Relaxed structures from a DFT study of Li on Ga's site in GaN (P63mc)

They can include metastable forms, forms that only their symmetry keeps from distorting, and reference structures, such as a clean host or a free molecule. Many lattices were held, and may come from another functional. Learned potentials proposed many of the starting structures, and made any amorphous part.

A supercell with the defect (35 Ga, 1 Li and 36 N atoms, net moment 2 μB), relaxed in HSE06:
72
Lattice="-7.9599 2.7574 5.1846 7.9599 -2.7574 5.1846 4.7759 8.2721 5.1846" pbc="T T T"
N -0.008 1.851 1.954
Ga -1.594 0.935 2.602
Ga 1.591 0.981 2.59
N 6.364 -1.822 4.544
N -1.577 0.926 4.548
N 1.595 0.928 4.546
N 4.776 0.924 4.543
N -3.182 3.674 4.548
N 0.005 3.683 4.546
N 3.183 3.675 4.542
Ga 4.778 -0.906 5.189
Ga -3.207 1.824 5.172
Ga -0.001 1.845 5.189
Ga 3.189 1.833 5.19
Ga 6.372 1.837 5.184
Ga 4.791 4.546 5.202
Ga -1.597 4.589 5.185
Ga 1.593 4.596 5.188
Ga 3.147 7.401 5.205
N 4.773 -0.918 7.136
N -3.175 1.84 7.136
N 0.005 1.841 7.135
N 3.184 1.832 7.135
N 6.364 1.841 7.139
N -4.768 4.602 7.136
N -1.591 4.595 7.138
N 1.596 4.595 7.138
N 4.776 4.588 7.142
N 7.967 4.583 7.14
N -0.002 7.352 7.134
N 3.175 7.361 7.144
N 6.367 7.352 7.358
Ga -1.581 0.927 7.772
Ga 1.591 0.924 7.82
Ga 4.774 0.918 7.782
Ga 7.957 0.929 7.776
Ga -3.182 3.677 7.773
Ga 0.001 3.676 7.781
Ga 3.177 3.662 7.784
Ga 6.377 3.673 7.78
Ga 9.561 3.669 7.769
Ga -4.768 6.437 7.769
Ga -1.587 6.432 7.776
Ga 1.58 6.431 7.784
Ga 4.725 6.407 7.789
Ga 8.014 6.404 7.777
Ga 0.005 9.188 7.819
N 1.577 0.98 9.727
N -0.008 3.693 9.731
N 3.198 3.676 9.73
N 6.374 3.674 9.729
N 9.554 3.677 9.727
N -1.586 6.43 9.731
N 1.603 6.414 9.731
N 4.778 6.435 9.738
N 7.966 6.434 9.734
N -3.363 9.093 9.66
N 0.05 9.144 9.727
Li -1.485 10.171 10.25
Ga 0.02 1.841 10.359
Ga 3.162 1.818 10.356
Ga 1.598 4.584 10.363
Ga 4.779 4.584 10.362
Ga 7.954 4.595 10.375
Ga 0.011 7.366 10.359
Ga 3.172 7.362 10.357
Ga 6.374 7.359 10.37
N 1.597 4.591 12.323
N 4.782 4.592 12.313
N 3.182 7.359 12.312
N 6.374 7.356 12.325
Ga 4.784 6.44 12.9

A supercell with the defect (35 Ga, 1 Li and 36 N atoms, net moment 2 μB), relaxed in PBEsol:
72
Lattice="-7.9599 2.7574 5.1846 7.9599 -2.7574 5.1846 4.7759 8.2721 5.1846" pbc="T T T"
N -0.007 1.845 1.954
Ga -1.595 0.922 2.592
Ga 1.588 0.915 2.568
N 6.367 -1.831 4.546
N -1.58 0.924 4.545
N 1.592 0.929 4.544
N 4.775 0.92 4.546
N -3.181 3.676 4.549
N 0.003 3.683 4.547
N 3.183 3.669 4.547
Ga 4.778 -0.917 5.183
Ga -3.203 1.833 5.183
Ga 0.003 1.844 5.186
Ga 3.186 1.836 5.187
Ga 6.365 1.843 5.187
Ga -1.594 4.595 5.187
Ga 1.599 4.599 5.187
Ga 4.786 4.61 5.186
Ga 3.201 7.363 5.187
N 4.77 -0.92 7.137
N -3.181 1.837 7.14
N 0.001 1.838 7.134
N 3.182 1.831 7.137
N 6.364 1.838 7.142
N -4.773 4.6 7.14
N -1.594 4.593 7.139
N 1.592 4.593 7.14
N 4.772 4.588 7.142
N 7.964 4.585 7.141
N -0.004 7.351 7.135
N 3.176 7.355 7.142
N 6.367 7.349 7.244
Ga -1.59 0.922 7.775
Ga 1.588 0.918 7.814
Ga 4.773 0.918 7.782
Ga 7.959 0.92 7.776
Ga -3.187 3.675 7.775
Ga 0 3.674 7.783
Ga 3.182 3.67 7.783
Ga 6.369 3.676 7.776
Ga 9.558 3.674 7.777
Ga -4.772 6.435 7.779
Ga -1.592 6.432 7.78
Ga 1.588 6.433 7.782
Ga 4.778 6.435 7.76
Ga 7.955 6.432 7.758
Ga -0.008 9.19 7.804
N 1.585 0.991 9.717
N -0.012 3.693 9.733
N 3.197 3.677 9.734
N 6.371 3.677 9.73
N 9.549 3.679 9.732
N -1.593 6.433 9.733
N 1.602 6.415 9.733
N 4.774 6.435 9.733
N 7.966 6.433 9.734
N -3.27 9.144 9.701
N 0.075 9.137 9.711
Li -1.556 10.144 10.331
Ga 0.02 1.836 10.36
Ga 3.165 1.819 10.365
Ga 1.596 4.582 10.368
Ga 4.78 4.596 10.368
Ga 7.96 4.599 10.371
Ga 0.004 7.361 10.365
Ga 3.18 7.356 10.362
Ga 6.37 7.358 10.36
N 1.594 4.592 12.326
N 4.779 4.597 12.32
N 3.185 7.355 12.317
N 6.368 7.354 12.317
Ga 4.783 6.439 12.976

A supercell with the defect (35 Ga, 1 Li and 36 N atoms, net moment 2 μB), relaxed in RPBE:
72
Lattice="-7.9599 2.7574 5.1846 7.9599 -2.7574 5.1846 4.7759 8.2721 5.1846" pbc="T T T"
N -0.009 1.844 1.954
Ga -1.597 0.923 2.593
Ga 1.587 0.913 2.561
N 6.367 -1.83 4.546
N -1.586 0.925 4.547
N 1.591 0.928 4.538
N 4.774 0.92 4.547
N -3.182 3.676 4.548
N 0.004 3.684 4.547
N 3.187 3.673 4.548
Ga 4.776 -0.918 5.183
Ga -3.21 1.834 5.183
Ga 0.002 1.844 5.185
Ga 3.185 1.837 5.186
Ga 6.366 1.841 5.187
Ga -1.594 4.595 5.187
Ga 1.601 4.6 5.187
Ga 4.791 4.613 5.187
Ga 3.208 7.365 5.188
N 4.766 -0.921 7.138
N -3.181 1.838 7.14
N 0.003 1.836 7.134
N 3.179 1.83 7.137
N 6.363 1.837 7.142
N -4.773 4.6 7.14
N -1.593 4.593 7.139
N 1.592 4.594 7.14
N 4.773 4.587 7.142
N 7.965 4.584 7.141
N -0.004 7.354 7.136
N 3.176 7.356 7.142
N 6.367 7.348 7.215
Ga -1.59 0.922 7.775
Ga 1.587 0.913 7.82
Ga 4.772 0.918 7.781
Ga 7.96 0.92 7.777
Ga -3.187 3.675 7.776
Ga 0.001 3.673 7.783
Ga 3.182 3.669 7.783
Ga 6.37 3.676 7.776
Ga 9.56 3.674 7.777
Ga -4.771 6.436 7.778
Ga -1.591 6.432 7.78
Ga 1.588 6.434 7.782
Ga 4.779 6.435 7.754
Ga 7.953 6.432 7.752
Ga -0.013 9.192 7.809
N 1.584 0.963 9.728
N -0.011 3.689 9.734
N 3.196 3.675 9.735
N 6.373 3.677 9.731
N 9.555 3.681 9.733
N -1.592 6.431 9.733
N 1.6 6.417 9.734
N 4.775 6.435 9.728
N 7.964 6.434 9.728
N 0.049 9.15 9.722
N -3.244 9.157 9.712
Li -1.56 10.141 10.337
Ga 0.023 1.831 10.359
Ga 3.161 1.815 10.364
Ga 1.595 4.583 10.369
Ga 4.78 4.597 10.368
Ga 7.962 4.601 10.37
Ga 0.002 7.364 10.365
Ga 3.181 7.356 10.362
Ga 6.37 7.359 10.358
N 1.594 4.592 12.326
N 4.78 4.6 12.321
N 3.189 7.354 12.319
N 6.369 7.355 12.313
Ga 4.788 6.441 12.98

A supercell with the defect (35 Ga, 1 Li and 36 N atoms, net moment 2 μB), relaxed in r2SCAN:
72
Lattice="-7.9599 2.7574 5.1846 7.9599 -2.7574 5.1846 4.7759 8.2721 5.1846" pbc="T T T"
N -0.008 1.847 1.953
Ga -1.596 0.921 2.595
Ga 1.592 0.956 2.581
N 6.365 -1.837 4.544
N -1.578 0.923 4.545
N 1.594 0.922 4.543
N 4.777 0.918 4.545
N -3.176 3.679 4.547
N 0.004 3.681 4.546
N 3.181 3.665 4.547
Ga 4.781 -0.918 5.186
Ga -3.196 1.835 5.181
Ga 0.003 1.844 5.187
Ga 3.19 1.835 5.188
Ga 6.365 1.84 5.187
Ga -1.59 4.597 5.186
Ga 1.598 4.599 5.185
Ga 4.78 4.61 5.182
Ga 3.197 7.35 5.181
N 4.775 -0.917 7.133
N -3.173 1.841 7.137
N 0.004 1.839 7.134
N 3.186 1.833 7.135
N 6.367 1.84 7.139
N -4.766 4.603 7.138
N -1.589 4.595 7.139
N 1.593 4.595 7.138
N 4.772 4.586 7.138
N 7.964 4.585 7.138
N -0.005 7.354 7.134
N 3.171 7.357 7.138
N 6.367 7.354 7.307
Ga -1.584 0.919 7.776
Ga 1.594 0.914 7.807
Ga 4.776 0.917 7.78
Ga 7.959 0.925 7.777
Ga -3.181 3.676 7.777
Ga 0.002 3.674 7.781
Ga 3.18 3.668 7.779
Ga 6.367 3.678 7.777
Ga 9.559 3.673 7.779
Ga -4.768 6.44 7.781
Ga -1.592 6.435 7.779
Ga 1.583 6.435 7.779
Ga 4.743 6.418 7.765
Ga 7.991 6.417 7.765
Ga -0.002 9.193 7.806
N 1.594 1 9.718
N -0.007 3.684 9.732
N 3.192 3.682 9.731
N 6.367 3.677 9.729
N 9.54 3.678 9.731
N -1.593 6.43 9.731
N 1.595 6.42 9.731
N 4.773 6.435 9.728
N 7.961 6.434 9.729
N -3.257 9.15 9.715
N 0.074 9.149 9.717
Li -1.595 10.105 10.25
Ga 0.01 1.826 10.366
Ga 3.177 1.824 10.367
Ga 1.593 4.585 10.37
Ga 4.78 4.595 10.371
Ga 7.957 4.596 10.371
Ga -0.004 7.365 10.366
Ga 3.177 7.358 10.367
Ga 6.368 7.355 10.369
N 1.595 4.592 12.324
N 4.78 4.597 12.318
N 3.185 7.355 12.316
N 6.368 7.353 12.32
Ga 4.779 6.437 12.99
